Relaxed structures from a DFT study of interstitial H at the coincidence interface of C54 TiSi2(001) with bcc Ta(110)

They can include metastable forms and reference structures, such as a clean host or a free molecule. Learned potentials proposed many of the starting structures, and made any amorphous part.

A periodic cell (HSi72Ta60Ti36), relaxed in r2SCAN with the first 33 atoms held:
169
Lattice="7.1153 4.1324 0 -7.2 12.3972 0 -0.6965 -0.1469 22.2986" pbc="T T T"
Ta 2.035 4.507 18.835
Ta 0.564 1.54 19.219
Ta -2.115 6.433 19.221
Ta 0.659 7.025 19.24
Ta 3.507 7.469 19.218
Ta -0.79 9.544 19.167
Ta -2.353 11.867 19.162
Ta -3.794 14.383 19.241
Ta -1.022 14.981 19.207
Ta -0.773 4.052 19.287
Ta 4.842 4.965 19.277
Ta -3.633 8.828 19.296
Ta 0.491 12.584 19.294
Ta 2.095 10.055 19.424
Ta -5.242 11.346 19.424
Si 4.44 3.232 21.324
Si -0.367 5.791 21.334
Si -2.848 10.268 21.32
Si -0.292 11.151 21.319
Si 2.057 1.671 21.457
Si -0.278 2.968 21.527
Ti 2.036 4.512 21.451
Si 4.355 6.055 21.519
Si -3.042 7.256 21.472
Si 2.013 7.353 21.452
Si -0.079 14.169 21.454
Ti -0.282 0.277 21.595
Ti -2.762 4.611 21.595
Ti -0.439 8.493 21.567
Ti -2.695 12.928 21.564
Ti -5.122 8.642 21.68
Si 1.973 9.988 21.915
Si -5.097 11.433 21.916
Si 3.979 3.995 1.297
Si 1.486 5.321 1.29
Ti -0.861 6.708 1.331
Ti -0.874 15.016 1.309
Ti 1.574 2.571 1.392
Si -0.775 3.963 1.381
Si 6.238 5.364 1.368
Ti 3.888 6.747 1.39
Si 1.533 8.116 1.371
Si -0.928 9.449 1.366
Si -0.801 12.274 1.352
Si -3.271 13.605 1.379
Si -3.206 8.124 1.486
Si 3.904 9.458 1.517
Ti -3.159 10.841 1.531
Ti 1.427 10.878 1.517
Si -5.634 12.267 1.518
Si 1.465 13.597 1.468
Ti -0.84 2.593 3.545
Ti 3.922 2.614 3.51
Si 1.581 4.002 3.491
Si 6.33 3.991 3.495
Si -0.895 5.328 3.526
Si 3.861 5.318 3.485
Ti 1.522 6.706 3.481
Si -0.831 8.127 3.512
Ti -0.856 10.871 3.529
Si -0.902 13.62 3.481
Si 1.518 1.232 3.586
Ti -3.212 6.718 3.606
Si 3.936 8.105 3.586
Si 1.492 9.43 3.564
Si -3.247 9.455 3.639
Ti -5.601 10.857 3.596
Si -3.212 12.282 3.581
Si 1.563 12.263 3.589
Ti 0.343 4.622 5.631
Ti 5.085 4.676 5.623
Si 2.734 6.05 5.621
Si 0.318 7.426 5.6
Si -6.867 11.589 5.642
Ti 0.312 12.942 5.643
Si -2.055 14.274 5.611
Si 0.38 1.931 5.71
Si -2.082 3.268 5.716
Si 2.678 3.261 5.657
Si -4.436 7.419 5.686
Ti 2.707 8.788 5.712
Si -4.378 10.202 5.721
Si 0.375 10.21 5.657
Si -2.087 11.528 5.707
Ti -4.451 12.924 5.696
Si -1.973 6.031 5.781
Ti -2.015 8.774 5.764
Si 0.272 6.068 7.6
Si 5.142 3.234 7.651
Si 0.295 14.361 7.681
Si 2.76 1.922 7.83
Ti 2.552 4.684 7.789
Si 5.064 6.023 7.8
Si 2.571 7.317 7.823
Ti -4.249 8.782 7.806
Ti 0.385 8.859 7.773
Si 2.758 10.255 7.797
Si 0.341 11.575 7.794
Ti 0.361 0.522 7.86
Si 0.206 3.262 7.894
Si -1.897 10.235 7.899
Si -4.442 11.552 7.864
Ti -2.05 12.954 7.854
Ti -2.14 4.635 7.996
Si -1.951 7.325 8.034
Si 3.981 3.861 9.57
Si -5.653 9.573 9.6
Ti 0.593 7.015 9.835
Si 2.693 8.774 9.809
Ti 1.442 2.303 9.943
Ti 1.577 11.042 9.94
Ti -0.895 14.981 9.857
Ti 3.82 6.53 9.957
Ti -3.113 11.082 9.961
Si 6.081 5.216 10.065
Si -5.639 12.032 10.126
Si -0.636 12.358 10.068
Si -3.249 13.759 10.117
Si -0.878 3.907 10.199
Si -0.643 9.454 10.183
Si -1.952 6.26 10.307
Si 1.864 4.758 10.447
Si -3.51 8.588 10.377
Ta 4.129 3.46 12.054
Ta 1.308 8.59 12.144
Ta -5.849 9.834 12.101
Ta -2.947 4.811 12.179
Ta -0.132 5.506 12.248
Ta -1.468 7.917 12.248
Ta -1.448 2.432 12.262
Ta -0.175 10.986 12.265
Ta -7.247 12.338 12.272
Ta -4.439 12.872 12.259
Ta -1.634 13.41 12.276
Ta 2.65 6.134 12.444
Ta -4.345 7.286 12.402
Ta 1.332 3.08 12.472
Ta -3.004 10.292 12.459
H 4.356 5.242 12.781
Ta 0.601 1.407 14.636
Ta -0.807 3.966 14.608
Ta 2.037 4.508 14.634
Ta 4.9 5.039 14.624
Ta -2.23 6.421 14.595
Ta 0.605 7.035 14.575
Ta 3.491 7.608 14.626
Ta -0.842 9.47 14.618
Ta 1.98 10.01 14.633
Ta -5.175 11.336 14.596
Ta -2.311 11.945 14.636
Ta 0.556 12.487 14.595
Ta -3.733 14.4 14.564
Ta -0.905 14.95 14.585
Ta -3.726 8.89 14.657
Ta -1.51 2.436 16.93
Ta 1.295 2.924 16.861
Ta 4.179 3.509 16.878
Ta -2.928 4.939 16.908
Ta -0.113 5.499 16.885
Ta 2.793 6.087 16.856
Ta -1.52 7.949 16.897
Ta 1.327 8.564 16.922
Ta -3.031 10.406 16.916
Ta -0.133 11.005 16.915
Ta -7.314 12.327 16.896
Ta -4.473 12.841 16.923
Ta -1.621 13.454 16.878
Ta -4.411 7.395 16.966
Ta -5.86 9.868 16.955

A periodic cell (HSi72Ta60Ti36), relaxed in r2SCAN with the first 33 atoms held:
169
Lattice="7.1153 4.1324 0 -7.2 12.3972 0 -0.6965 -0.1469 22.2986" pbc="T T T"
Ta 2.035 4.507 18.835
Ta 0.564 1.54 19.219
Ta -2.115 6.433 19.221
Ta 0.659 7.025 19.24
Ta 3.507 7.469 19.218
Ta -0.79 9.544 19.167
Ta -2.353 11.867 19.162
Ta -3.794 14.383 19.241
Ta -1.022 14.981 19.207
Ta -0.773 4.052 19.287
Ta 4.842 4.965 19.277
Ta -3.633 8.828 19.296
Ta 0.491 12.584 19.294
Ta 2.095 10.055 19.424
Ta -5.242 11.346 19.424
Si 4.44 3.232 21.324
Si -0.367 5.791 21.334
Si -2.848 10.268 21.32
Si -0.292 11.151 21.319
Si 2.057 1.671 21.457
Si -0.278 2.968 21.527
Ti 2.036 4.512 21.451
Si 4.355 6.055 21.519
Si -3.042 7.256 21.472
Si 2.013 7.353 21.452
Si -0.079 14.169 21.454
Ti -0.282 0.277 21.595
Ti -2.762 4.611 21.595
Ti -0.439 8.493 21.567
Ti -2.695 12.928 21.564
Ti -5.122 8.642 21.68
Si 1.973 9.988 21.915
Si -5.097 11.433 21.916
Si 3.981 3.997 1.296
Si 1.487 5.323 1.29
Ti -0.859 6.709 1.331
Ti -0.872 15.016 1.309
Ti 1.576 2.573 1.391
Si -0.773 3.964 1.38
Si 6.24 5.365 1.367
Ti 3.889 6.749 1.39
Si 1.535 8.117 1.371
Si -0.926 9.45 1.367
Si -0.799 12.274 1.351
Si -3.269 13.605 1.378
Si -3.205 8.125 1.486
Si 3.905 9.459 1.518
Ti -3.158 10.842 1.53
Ti 1.429 10.879 1.518
Si -5.634 12.268 1.517
Si 1.467 13.598 1.468
Ti -0.836 2.595 3.544
Ti 3.927 2.615 3.509
Si 1.586 4.004 3.489
Si 6.334 3.992 3.493
Si -0.891 5.329 3.525
Si 3.865 5.32 3.485
Ti 1.526 6.707 3.482
Si -0.826 8.128 3.512
Ti -0.85 10.872 3.529
Si -0.897 13.62 3.481
Si 1.523 1.234 3.583
Ti -3.207 6.719 3.607
Si 3.941 8.107 3.586
Si 1.496 9.43 3.565
Si -3.242 9.456 3.639
Ti -5.596 10.859 3.595
Si -3.206 12.282 3.579
Si 1.569 12.264 3.59
Ti 0.35 4.626 5.628
Ti 5.091 4.678 5.623
Si 2.74 6.052 5.621
Si 0.323 7.429 5.601
Si -6.862 11.59 5.639
Ti 0.316 12.942 5.644
Si -2.049 14.277 5.61
Si 0.385 1.935 5.705
Si -2.075 3.272 5.716
Si 2.684 3.264 5.655
Si -4.432 7.419 5.688
Ti 2.713 8.789 5.713
Si -4.374 10.202 5.721
Si 0.38 10.212 5.66
Si -2.082 11.528 5.706
Ti -4.446 12.925 5.69
Si -1.967 6.032 5.784
Ti -2.01 8.775 5.765
Si 0.284 6.069 7.598
Si 5.144 3.237 7.655
Si 0.301 14.369 7.68
Si 2.778 1.923 7.819
Ti 2.565 4.684 7.792
Si 5.072 6.027 7.798
Si 2.581 7.318 7.825
Ti -4.244 8.783 7.808
Ti 0.391 8.861 7.776
Si 2.767 10.256 7.8
Si 0.346 11.577 7.796
Ti 0.374 0.525 7.85
Si 0.218 3.264 7.886
Si -1.893 10.236 7.9
Si -4.434 11.554 7.858
Ti -2.041 12.956 7.852
Ti -2.125 4.638 8.001
Si -1.941 7.328 8.035
Si 4.004 3.883 9.585
Si -5.654 9.574 9.6
Ti 0.588 7.01 9.835
Si 2.686 8.77 9.808
Ti 1.471 2.304 9.924
Ti 1.582 11.045 9.944
Ti -0.893 14.991 9.863
Si 6.118 5.238 10.041
Ti 3.831 6.532 9.961
Ti -3.111 11.088 9.959
Si -5.638 12.034 10.12
Si -0.634 12.366 10.074
Si -3.234 13.768 10.114
Si -0.854 3.908 10.212
Si -0.635 9.456 10.187
Si -1.953 6.267 10.31
Si 1.861 4.755 10.449
Si -3.51 8.596 10.383
Ta 4.042 3.445 12.067
Ta 1.314 8.581 12.148
Ta -5.847 9.838 12.101
Ta -2.954 4.822 12.176
Ta -1.492 2.429 12.259
Ta -0.133 5.514 12.255
Ta -1.467 7.921 12.252
Ta -0.174 10.989 12.267
Ta -7.248 12.33 12.26
Ta -4.444 12.877 12.253
Ta -1.64 13.421 12.281
Ta 2.673 6.113 12.447
Ta -4.348 7.292 12.407
Ta 1.269 3.063 12.451
Ta -3 10.299 12.458
H 5.321 4.721 12.791
Ta 0.602 1.411 14.643
Ta -0.814 3.963 14.606
Ta 2.04 4.508 14.618
Ta 4.858 5.046 14.63
Ta -2.233 6.42 14.595
Ta 0.605 7.034 14.575
Ta 3.49 7.597 14.615
Ta -0.843 9.47 14.618
Ta 1.981 10.008 14.632
Ta -5.177 11.34 14.596
Ta -2.313 11.946 14.638
Ta 0.556 12.488 14.597
Ta -3.742 14.4 14.567
Ta -0.907 14.934 14.601
Ta -3.726 8.893 14.658
Ta -1.514 2.437 16.932
Ta 1.293 2.927 16.86
Ta 4.17 3.509 16.881
Ta -2.929 4.937 16.907
Ta -0.115 5.499 16.883
Ta 2.789 6.085 16.851
Ta -1.521 7.948 16.897
Ta 1.326 8.565 16.922
Ta -3.032 10.405 16.917
Ta -0.133 11.004 16.915
Ta -7.315 12.327 16.897
Ta -4.476 12.843 16.922
Ta -1.62 13.45 16.882
Ta -4.411 7.394 16.966
Ta -5.861 9.869 16.956

A periodic cell (HSi72Ta60Ti36), relaxed in r2SCAN with the first 33 atoms held:
169
Lattice="7.1153 4.1324 0 -7.2 12.3972 0 -0.6965 -0.1469 22.2986" pbc="T T T"
Ta 2.035 4.507 18.835
Ta 0.564 1.54 19.219
Ta -2.115 6.433 19.221
Ta 0.659 7.025 19.24
Ta 3.507 7.469 19.218
Ta -0.79 9.544 19.167
Ta -2.353 11.867 19.162
Ta -3.794 14.383 19.241
Ta -1.022 14.981 19.207
Ta -0.773 4.052 19.287
Ta 4.842 4.965 19.277
Ta -3.633 8.828 19.296
Ta 0.491 12.584 19.294
Ta 2.095 10.055 19.424
Ta -5.242 11.346 19.424
Si 4.44 3.232 21.324
Si -0.367 5.791 21.334
Si -2.848 10.268 21.32
Si -0.292 11.151 21.319
Si 2.057 1.671 21.457
Si -0.278 2.968 21.527
Ti 2.036 4.512 21.451
Si 4.355 6.055 21.519
Si -3.042 7.256 21.472
Si 2.013 7.353 21.452
Si -0.079 14.169 21.454
Ti -0.282 0.277 21.595
Ti -2.762 4.611 21.595
Ti -0.439 8.493 21.567
Ti -2.695 12.928 21.564
Ti -5.122 8.642 21.68
Si 1.973 9.988 21.915
Si -5.097 11.433 21.916
Si 3.978 3.994 1.297
Si 1.486 5.319 1.291
Ti -0.86 6.706 1.33
Ti -0.873 15.015 1.309
Ti 1.574 2.571 1.394
Si -0.775 3.961 1.381
Si 6.238 5.362 1.368
Ti 3.887 6.746 1.389
Si 1.533 8.115 1.369
Si -0.928 9.448 1.365
Si -0.802 12.274 1.352
Si -3.271 13.604 1.38
Si -3.207 8.124 1.485
Si 3.905 9.457 1.516
Ti -3.159 10.842 1.531
Ti 1.427 10.879 1.516
Si -5.634 12.266 1.519
Si 1.465 13.597 1.468
Ti -0.838 2.59 3.545
Ti 3.923 2.614 3.511
Si 1.582 4.003 3.496
Si 6.333 3.988 3.495
Si -0.89 5.325 3.527
Si 3.861 5.317 3.485
Ti 1.525 6.706 3.479
Si -0.828 8.125 3.509
Ti -0.856 10.87 3.527
Si -0.901 13.619 3.48
Si 1.52 1.23 3.588
Ti -3.21 6.717 3.604
Si 3.94 8.104 3.583
Si 1.493 9.429 3.56
Si -3.247 9.455 3.639
Ti -5.6 10.856 3.597
Si -3.211 12.282 3.583
Si 1.564 12.262 3.587
Ti 0.343 4.628 5.645
Ti 5.088 4.672 5.62
Si 2.737 6.051 5.622
Si 0.322 7.422 5.598
Si -6.865 11.584 5.646
Ti 0.315 12.942 5.643
Si -2.054 14.271 5.611
Si 0.382 1.927 5.711
Si -2.078 3.263 5.711
Si 2.68 3.261 5.659
Si -4.433 7.421 5.684
Ti 2.711 8.79 5.706
Si -4.374 10.201 5.724
Si 0.377 10.213 5.651
Si -2.083 11.527 5.708
Ti -4.449 12.922 5.7
Si -1.97 6.031 5.776
Ti -2.01 8.774 5.758
Si 5.152 3.229 7.646
Si 0.283 6.093 7.619
Si 0.302 14.353 7.687
Si 2.759 1.92 7.834
Ti 2.548 4.686 7.792
Si 5.069 6.015 7.797
Si 2.593 7.326 7.818
Ti -4.245 8.777 7.81
Ti 0.399 8.862 7.759
Si 2.767 10.257 7.798
Si 0.344 11.577 7.793
Ti 0.364 0.516 7.865
Si 0.209 3.255 7.894
Si -1.893 10.226 7.898
Si -4.437 11.549 7.872
Ti -2.051 12.95 7.856
Ti -2.14 4.619 7.982
Si -1.977 7.316 8.011
Si 3.979 3.844 9.562
Si -5.641 9.57 9.612
Ti 0.716 7.051 9.842
Si 2.755 8.799 9.802
Ti 1.432 2.304 9.942
Ti 1.567 11.028 9.942
Ti -0.898 14.976 9.856
Ti 3.831 6.52 9.955
Ti -3.103 11.064 9.969
Si 6.065 5.193 10.08
Si -5.637 12.03 10.134
Si -0.644 12.361 10.067
Si -3.257 13.76 10.127
Si -0.878 3.827 10.192
Si -1.751 6.161 10.215
Si -0.606 9.438 10.153
Si -3.503 8.546 10.373
Si 1.895 4.76 10.455
Ta 4.162 3.564 12.07
Ta -2.928 4.818 12.133
Ta 1.338 8.596 12.147
Ta -5.884 9.842 12.107
Ta -0.084 5.497 12.24
Ta -1.456 7.912 12.181
Ta -0.214 10.973 12.25
Ta -1.477 2.41 12.283
Ta -7.26 12.345 12.284
Ta -4.447 12.885 12.267
Ta -1.651 13.423 12.277
Ta 2.738 6.122 12.45
Ta -4.467 7.343 12.423
Ta 1.342 3.079 12.468
Ta -3.033 10.278 12.467
H -2.735 6.612 12.821
Ta 0.602 1.42 14.637
Ta -0.791 3.968 14.605
Ta 2.062 4.515 14.615
Ta 4.887 5.047 14.563
Ta 0.617 7.028 14.57
Ta 3.508 7.607 14.615
Ta -0.851 9.457 14.609
Ta 1.963 10 14.648
Ta -5.183 11.349 14.603
Ta -2.318 11.942 14.634
Ta 0.534 12.484 14.595
Ta -3.731 14.407 14.562
Ta -0.91 14.955 14.59
Ta -2.207 6.415 14.659
Ta -3.739 8.9 14.67
Ta -1.51 2.434 16.92
Ta 1.304 2.926 16.861
Ta 4.185 3.515 16.867
Ta -2.926 4.933 16.92
Ta -0.105 5.498 16.884
Ta 2.8 6.083 16.85
Ta -1.52 7.948 16.906
Ta 1.325 8.556 16.918
Ta -3.032 10.411 16.919
Ta -0.139 11.001 16.915
Ta -7.314 12.33 16.895
Ta -4.476 12.846 16.924
Ta -1.62 13.453 16.876
Ta -4.412 7.389 16.974
Ta -5.864 9.87 16.959

A periodic cell (HSi72Ta60Ti36), relaxed in r2SCAN with the first 33 atoms held:
169
Lattice="7.1153 4.1324 0 -7.2 12.3972 0 -0.6965 -0.1469 22.2986" pbc="T T T"
Ta 2.035 4.507 18.835
Ta 0.564 1.54 19.219
Ta -2.115 6.433 19.221
Ta 0.659 7.025 19.24
Ta 3.507 7.469 19.218
Ta -0.79 9.544 19.167
Ta -2.353 11.867 19.162
Ta -3.794 14.383 19.241
Ta -1.022 14.981 19.207
Ta -0.773 4.052 19.287
Ta 4.842 4.965 19.277
Ta -3.633 8.828 19.296
Ta 0.491 12.584 19.294
Ta 2.095 10.055 19.424
Ta -5.242 11.346 19.424
Si 4.44 3.232 21.324
Si -0.367 5.791 21.334
Si -2.848 10.268 21.32
Si -0.292 11.151 21.319
Si 2.057 1.671 21.457
Si -0.278 2.968 21.527
Ti 2.036 4.512 21.451
Si 4.355 6.055 21.519
Si -3.042 7.256 21.472
Si 2.013 7.353 21.452
Si -0.079 14.169 21.454
Ti -0.282 0.277 21.595
Ti -2.762 4.611 21.595
Ti -0.439 8.493 21.567
Ti -2.695 12.928 21.564
Ti -5.122 8.642 21.68
Si 1.973 9.988 21.915
Si -5.097 11.433 21.916
Si 3.978 3.999 1.298
Si 1.486 5.325 1.29
Ti -0.86 6.711 1.331
Ti -0.874 15.019 1.309
Ti 1.574 2.575 1.392
Si -0.775 3.966 1.381
Si 6.238 5.367 1.367
Ti 3.887 6.751 1.39
Si 1.533 8.12 1.371
Si -0.928 9.453 1.366
Si -0.802 12.277 1.353
Si -3.272 13.608 1.379
Si -3.206 8.128 1.486
Si 3.905 9.462 1.518
Ti -3.159 10.846 1.531
Ti 1.427 10.883 1.517
Si -5.634 12.271 1.518
Si 1.465 13.601 1.468
Ti -0.844 2.597 3.545
Ti 3.919 2.619 3.511
Si 1.577 4.008 3.492
Si 6.327 3.995 3.495
Si -0.897 5.333 3.526
Si 3.856 5.324 3.486
Ti 1.519 6.711 3.482
Si -0.833 8.131 3.513
Ti -0.86 10.876 3.529
Si -0.905 13.624 3.481
Si 1.514 1.237 3.585
Ti -3.215 6.723 3.607
Si 3.934 8.111 3.586
Si 1.489 9.435 3.563
Si -3.25 9.46 3.64
Ti -5.605 10.863 3.596
Si -3.215 12.287 3.582
Si 1.56 12.268 3.589
Ti 0.339 4.634 5.636
Ti 5.083 4.684 5.622
Si 2.731 6.062 5.625
Si 0.316 7.434 5.602
Si -6.87 11.596 5.644
Ti 0.309 12.949 5.644
Si -2.057 14.281 5.611
Si 0.376 1.938 5.71
Si -2.085 3.276 5.714
Si 2.675 3.273 5.654
Si -4.439 7.428 5.687
Ti 2.706 8.798 5.712
Si -4.381 10.211 5.721
Si 0.373 10.218 5.657
Si -2.089 11.537 5.711
Ti -4.454 12.934 5.695
Si -1.975 6.039 5.781
Ti -2.017 8.783 5.764
Si 5.127 3.243 7.648
Si 0.267 6.088 7.609
Si 0.289 14.366 7.682
Si 2.741 1.936 7.825
Ti 2.54 4.695 7.791
Si 5.055 6.032 7.801
Si 2.573 7.334 7.827
Ti -4.251 8.792 7.807
Ti 0.383 8.87 7.772
Si 2.757 10.265 7.8
Si 0.336 11.582 7.795
Ti 0.352 0.53 7.863
Si 0.194 3.272 7.889
Si -1.897 10.24 7.904
Si -4.445 11.567 7.857
Ti -2.057 12.967 7.86
Ti -2.147 4.638 7.996
Si -1.966 7.33 8.034
Si 3.984 3.9 9.57
Si -5.638 9.606 9.601
Ti 0.646 7.033 9.839
Si 2.726 8.805 9.816
Ti 1.412 2.328 9.933
Ti 1.573 11.055 9.941
Ti -0.907 14.991 9.852
Ti 3.819 6.543 9.966
Ti -3.124 11.102 9.958
Si 6.066 5.216 10.08
Si -5.652 12.047 10.12
Si -0.609 12.383 10.074
Si -3.287 13.838 10.094
Si -0.897 3.87 10.206
Si -0.63 9.445 10.193
Si -1.882 6.216 10.283
Si -3.511 8.59 10.378
Si 1.873 4.774 10.454
H -2.916 11.941 11.702
Ta 4.16 3.56 12.075
Ta -5.88 9.796 12.103
Ta -2.923 4.814 12.187
Ta -0.104 5.492 12.248
Ta -1.443 7.879 12.238
Ta 1.341 8.581 12.152
Ta -1.478 2.409 12.289
Ta -0.161 10.979 12.271
Ta -7.264 12.336 12.279
Ta -4.463 12.899 12.252
Ta -1.635 13.437 12.273
Ta -4.346 7.275 12.407
Ta 1.336 3.08 12.468
Ta 2.729 6.109 12.463
Ta -2.995 10.197 12.489
Ta 0.61 1.405 14.63
Ta -0.792 3.959 14.609
Ta 2.068 4.503 14.619
Ta 4.894 5.038 14.568
Ta -2.217 6.407 14.597
Ta 0.62 7.026 14.575
Ta 3.514 7.594 14.622
Ta -0.836 9.456 14.619
Ta 1.988 9.997 14.637
Ta -5.166 11.328 14.6
Ta 0.553 12.475 14.601
Ta -3.728 14.395 14.562
Ta -0.897 14.947 14.582
Ta -3.735 8.859 14.694
Ta -2.299 11.932 14.66
Ta -1.506 2.427 16.923
Ta 1.305 2.92 16.859
Ta 4.186 3.51 16.867
Ta -2.919 4.929 16.91
Ta -0.103 5.494 16.884
Ta 2.801 6.079 16.852
Ta -1.515 7.94 16.898
Ta 1.334 8.557 16.922
Ta -3.03 10.402 16.927
Ta -0.133 11.001 16.919
Ta -7.309 12.325 16.892
Ta -4.473 12.838 16.922
Ta -1.62 13.451 16.88
Ta -4.411 7.382 16.977
Ta -5.86 9.866 16.956

A periodic cell (HSi72Ta60Ti36), relaxed in r2SCAN with the first 33 atoms held:
169
Lattice="7.1153 4.1324 0 -7.2 12.3972 0 -0.6965 -0.1469 22.2986" pbc="T T T"
Ta 2.035 4.507 18.835
Ta 0.564 1.54 19.219
Ta -2.115 6.433 19.221
Ta 0.659 7.025 19.24
Ta 3.507 7.469 19.218
Ta -0.79 9.544 19.167
Ta -2.353 11.867 19.162
Ta -3.794 14.383 19.241
Ta -1.022 14.981 19.207
Ta -0.773 4.052 19.287
Ta 4.842 4.965 19.277
Ta -3.633 8.828 19.296
Ta 0.491 12.584 19.294
Ta 2.095 10.055 19.424
Ta -5.242 11.346 19.424
Si 4.44 3.232 21.324
Si -0.367 5.791 21.334
Si -2.848 10.268 21.32
Si -0.292 11.151 21.319
Si 2.057 1.671 21.457
Si -0.278 2.968 21.527
Ti 2.036 4.512 21.451
Si 4.355 6.055 21.519
Si -3.042 7.256 21.472
Si 2.013 7.353 21.452
Si -0.079 14.169 21.454
Ti -0.282 0.277 21.595
Ti -2.762 4.611 21.595
Ti -0.439 8.493 21.567
Ti -2.695 12.928 21.564
Ti -5.122 8.642 21.68
Si 1.973 9.988 21.915
Si -5.097 11.433 21.916
Si 3.977 3.995 1.297
Si 1.484 5.321 1.29
Ti -0.862 6.706 1.331
Ti -0.875 15.016 1.309
Ti 1.573 2.571 1.392
Si -0.776 3.962 1.381
Si 6.237 5.364 1.368
Ti 3.886 6.747 1.389
Si 1.532 8.114 1.371
Si -0.93 9.449 1.365
Si -0.803 12.274 1.352
Si -3.272 13.604 1.378
Si -3.208 8.124 1.486
Si 3.903 9.457 1.517
Ti -3.161 10.841 1.53
Ti 1.425 10.878 1.516
Si -5.635 12.267 1.518
Si 1.464 13.597 1.467
Ti -0.846 2.592 3.547
Ti 3.916 2.613 3.51
Si 1.576 4.003 3.492
Si 6.324 3.991 3.495
Si -0.899 5.327 3.527
Si 3.854 5.318 3.485
Ti 1.516 6.706 3.482
Si -0.836 8.126 3.511
Ti -0.861 10.87 3.527
Si -0.908 13.62 3.479
Si 1.512 1.232 3.586
Ti -3.216 6.717 3.606
Si 3.933 8.104 3.586
Si 1.487 9.43 3.562
Si -3.253 9.455 3.639
Ti -5.607 10.857 3.595
Si -3.219 12.282 3.58
Si 1.558 12.261 3.587
Ti 0.335 4.621 5.635
Ti 5.078 4.675 5.623
Si 2.729 6.048 5.62
Si 0.309 7.425 5.601
Si -6.875 11.588 5.643
Ti 0.305 12.942 5.639
Si -2.061 14.273 5.612
Si 0.373 1.928 5.713
Si -2.09 3.266 5.719
Si 2.671 3.259 5.656
Si -4.442 7.419 5.683
Ti 2.7 8.785 5.709
Si -4.385 10.202 5.72
Si 0.368 10.208 5.654
Si -2.093 11.529 5.705
Ti -4.458 12.923 5.695
Si -1.978 6.029 5.783
Ti -2.022 8.772 5.762
Si 0.263 6.073 7.604
Si 5.129 3.233 7.652
Si 0.288 14.358 7.682
Si 2.748 1.919 7.83
Ti 2.538 4.682 7.79
Si 5.056 6.018 7.805
Si 2.565 7.314 7.823
Ti -4.264 8.78 7.804
Ti 0.376 8.861 7.773
Si 2.76 10.251 7.789
Si 0.324 11.573 7.783
Ti 0.348 0.518 7.864
Si 0.195 3.257 7.897
Si -1.912 10.234 7.894
Si -4.454 11.553 7.863
Ti -2.061 12.953 7.857
Ti -2.146 4.633 8.007
Si -1.967 7.324 8.038
Si 3.961 3.853 9.573
Si -5.662 9.572 9.604
Ti 0.597 7.018 9.839
Si 2.686 8.764 9.802
Ti 1.427 2.295 9.942
Ti 1.571 11.041 9.907
Ti -0.907 14.981 9.854
Ti 3.814 6.521 9.963
Ti -3.127 11.081 9.958
Si 6.053 5.201 10.079
Si -5.649 12.026 10.134
Si -0.644 12.359 10.074
Si -3.259 13.772 10.127
Si -0.89 3.88 10.219
Si -0.694 9.452 10.168
Si -1.938 6.243 10.317
Si 1.85 4.76 10.446
Si -3.512 8.578 10.36
H 1.427 10.445 11.661
Ta 4.151 3.55 12.078
Ta -5.857 9.857 12.107
Ta -2.937 4.811 12.198
Ta 1.314 8.534 12.169
Ta -1.489 2.405 12.285
Ta -0.116 5.498 12.255
Ta -1.455 7.913 12.253
Ta -0.243 10.995 12.278
Ta -7.268 12.345 12.283
Ta -4.454 12.892 12.263
Ta -1.648 13.433 12.278
Ta -4.284 7.329 12.433
Ta 1.322 3.075 12.465
Ta 2.721 6.091 12.455
Ta -3.025 10.293 12.454
Ta 0.602 1.413 14.637
Ta -0.8 3.96 14.609
Ta 2.062 4.504 14.617
Ta 4.888 5.037 14.567
Ta -2.218 6.414 14.603
Ta 0.616 7.027 14.577
Ta 3.507 7.592 14.62
Ta -0.834 9.473 14.627
Ta -5.176 11.345 14.596
Ta -2.308 11.948 14.63
Ta 0.561 12.486 14.598
Ta -3.729 14.402 14.565
Ta -0.904 14.951 14.59
Ta -3.709 8.899 14.668
Ta 1.998 10.005 14.655
Ta -1.509 2.429 16.922
Ta 1.301 2.924 16.861
Ta 4.184 3.512 16.869
Ta -2.923 4.933 16.913
Ta -0.107 5.497 16.885
Ta 2.798 6.082 16.851
Ta -1.514 7.947 16.899
Ta 1.333 8.563 16.924
Ta -3.027 10.408 16.916
Ta -0.127 11.008 16.915
Ta -7.31 12.328 16.893
Ta -4.474 12.843 16.924
Ta -1.617 13.453 16.879
Ta -4.407 7.393 16.971
Ta -5.859 9.87 16.956
